Relaxed structures: F-43m ZnTe(110) on C2/m Ga4GeO8(001)

2 cells of ZnTe(110) on 3 of Ga4GeO8(001), with [1-12] along [1-30]; the film is strained by +4.8% and +0.1% in the plane and −1.0% along its normal. The learned potential PET-MAD placed the film on the substrate, for up to three pairs of terminations. DFT then relaxed up to 6 Å on each side of the interface, with the rest of the substrate held and the rest of the film rigid, and the same atoms of each slab alone.

The interface (36 Ga, 9 Ge, 72 O, 18 Te and 18 Zn atoms), relaxed in r2SCAN+rVV10:
153
Lattice="4.5107 6.0915 0 -4.5107 6.0915 0 0 0 56" pbc="T T F"
O -3.005 7.392 7.415
O 0.003 7.392 7.415
O 3.01 7.392 7.415
O -1.503 4.704 8.12
O 1.504 4.704 8.12
O 0.001 10.795 8.12
Ga -3.006 5.843 8.328
Ga 0.001 5.843 8.328
Ga 3.008 5.843 8.328
Ga -1.503 2.783 8.441
Ga 1.504 2.783 8.441
Ga 0.001 8.874 8.441
O 0 2.647 9.501
O -1.503 8.739 9.501
O 1.504 8.739 9.501
O -3.008 6.479 10.174
O -0.001 6.479 10.174
O 3.007 6.479 10.174
Ge 0 1.395 10.922
Ge -1.504 7.487 10.922
Ge 1.503 7.487 10.922
O -1.504 2.438 11.53
O 1.503 2.438 11.53
O 0 8.529 11.53
O 0 0.586 12.582
O -1.504 6.678 12.582
O 1.504 6.678 12.582
Ga -1.504 3.35 13.089
Ga 1.504 3.35 13.089
Ga 0 9.441 13.089
O -3.007 4.364 13.267
O 0 4.364 13.267
O 3.007 4.364 13.267
Ga -3.007 6.259 13.7
Ga 0 6.259 13.7
Ga 3.007 6.259 13.7
O -1.504 2.085 14.474
O 1.504 2.085 14.474
O 0 8.177 14.474
O -1.504 6.044 15.057
O 1.504 6.044 15.057
O 0 12.135 15.057
Ga 0 1.87 15.831
Ga -1.504 7.962 15.831
Ga 1.504 7.962 15.831
O 0 3.765 16.264
O -1.504 9.857 16.264
O 1.504 9.857 16.264
Ga -1.504 4.779 16.442
Ga 1.504 4.779 16.442
Ga 0 10.871 16.442
O -3.007 7.543 16.949
O 0 7.543 16.949
O 3.007 7.543 16.949
O -1.504 5.65 18.069
O 1.504 5.65 18.069
O 0 11.741 18.069
Ge -3.007 6.771 18.609
Ge 0 6.771 18.609
Ge 3.007 6.771 18.609
O 0 1.8 19.15
O -1.504 7.892 19.15
O 1.504 7.892 19.15
O -3.007 5.998 20.27
O 0 5.998 20.27
O 3.007 5.998 20.27
Ga 0 2.67 20.777
Ga -1.504 8.762 20.777
Ga 1.504 8.762 20.777
O -1.504 3.685 20.955
O 1.504 3.685 20.955
O 0 9.776 20.955
Ga -1.504 5.58 21.387
Ga 1.504 5.58 21.387
Ga 0 11.671 21.387
O 0 1.406 22.161
O -1.504 7.498 22.161
O 1.504 7.498 22.161
O -3.007 5.365 22.745
O 0 5.364 22.745
O 3.007 5.364 22.745
Ga -3.007 7.283 23.519
Ga 0 7.283 23.519
Ga 3.007 7.283 23.519
O -1.504 3.086 23.951
O 1.504 3.086 23.951
O 0 9.178 23.951
Ga -3.007 4.1 24.13
Ga 0 4.1 24.13
Ga 3.007 4.1 24.13
O -0.001 0.813 24.652
O -1.503 6.893 24.657
O 1.505 6.907 24.652
O -3.002 4.997 25.72
O -0.004 4.996 25.72
O 3.006 4.989 25.723
Ge -4.498 6.094 26.286
Ge -1.503 6.079 26.319
Ge 1.49 6.095 26.285
O 3.008 7.109 26.944
O -2.995 7.154 26.93
O -0.014 7.152 26.932
O 1.466 5.092 27.85
O 0.036 11.177 27.848
O -1.502 5.056 27.905
Ga -3.004 7.99 28.631
Ga -0.004 7.979 28.637
O -0.03 2.877 28.746
Ga 3.008 7.897 28.658
O 1.53 8.96 28.744
Ga 3.005 4.839 28.821
O -1.5 9.059 28.851
Ga -3.022 4.842 28.99
Ga 0.018 4.841 28.996
O 3.019 6.433 29.776
O -2.895 6.6 29.776
O -0.124 6.589 29.788
Zn -1.516 6.387 31.211
Te 0.82 4.419 31.586
Te 0.796 10.523 31.602
Zn 3.054 5.861 31.655
Zn 0.821 2.746 33.587
Te -1.449 7.431 33.566
Te 3.063 7.471 33.649
Zn 0.795 8.83 33.592
Te 0.809 4.363 35.681
Zn -1.451 5.808 35.678
Zn 3.059 5.819 35.706
Te 0.799 10.454 35.681
Zn 0.805 2.789 37.804
Te -1.45 7.408 37.804
Te 3.06 7.408 37.804
Zn 0.805 8.881 37.804
Te 0.805 4.362 39.934
Zn -1.45 5.835 39.934
Zn 3.061 5.835 39.934
Te 0.805 10.453 39.934
Zn 0.805 2.789 42.063
Te -1.45 7.408 42.063
Te 3.06 7.408 42.063
Zn 0.805 8.881 42.063
Te 0.806 4.35 44.201
Zn -1.448 5.825 44.169
Zn 3.062 5.825 44.169
Te 0.806 10.442 44.201
Te -1.452 7.411 46.303
Te 3.059 7.411 46.303
Zn 0.805 2.789 46.369
Zn 0.805 8.881 46.369
Zn -1.452 5.364 47.908
Zn 3.059 5.364 47.908
Te 0.805 4.203 48.59
Te 0.805 10.294 48.59

The strained slab of F-43m ZnTe(110) alone (18 Te and 18 Zn atoms), relaxed in r2SCAN+rVV10:
36
Lattice="4.5107 6.0915 0 -4.5107 6.0915 0 0 0 30.72" pbc="T T F"
Te 0.803 4.202 6.705
Te 0.802 10.293 6.703
Zn -1.453 5.359 7.387
Zn 3.057 5.359 7.387
Zn 0.802 2.786 8.925
Zn 0.802 8.878 8.924
Te -1.454 7.405 8.994
Te 3.056 7.407 8.993
Te 0.804 4.343 11.094
Zn -1.45 5.818 11.126
Zn 3.061 5.819 11.126
Te 0.804 10.435 11.093
Zn 0.804 2.784 13.232
Te -1.452 7.403 13.232
Te 3.059 7.403 13.232
Zn 0.804 8.876 13.232
Te 0.804 4.357 15.361
Zn -1.451 5.83 15.361
Zn 3.059 5.83 15.361
Te 0.803 10.449 15.361
Zn 0.804 2.784 17.49
Te -1.452 7.403 17.49
Te 3.059 7.403 17.49
Zn 0.804 8.876 17.49
Te 0.804 4.346 19.628
Zn -1.45 5.82 19.596
Zn 3.061 5.82 19.596
Te 0.804 10.437 19.628
Te -1.453 7.406 21.731
Te 3.057 7.406 21.731
Zn 0.803 2.785 21.796
Zn 0.803 8.876 21.796
Zn -1.453 5.359 23.335
Zn 3.057 5.359 23.335
Te 0.803 4.198 24.017
Te 0.803 10.29 24.017
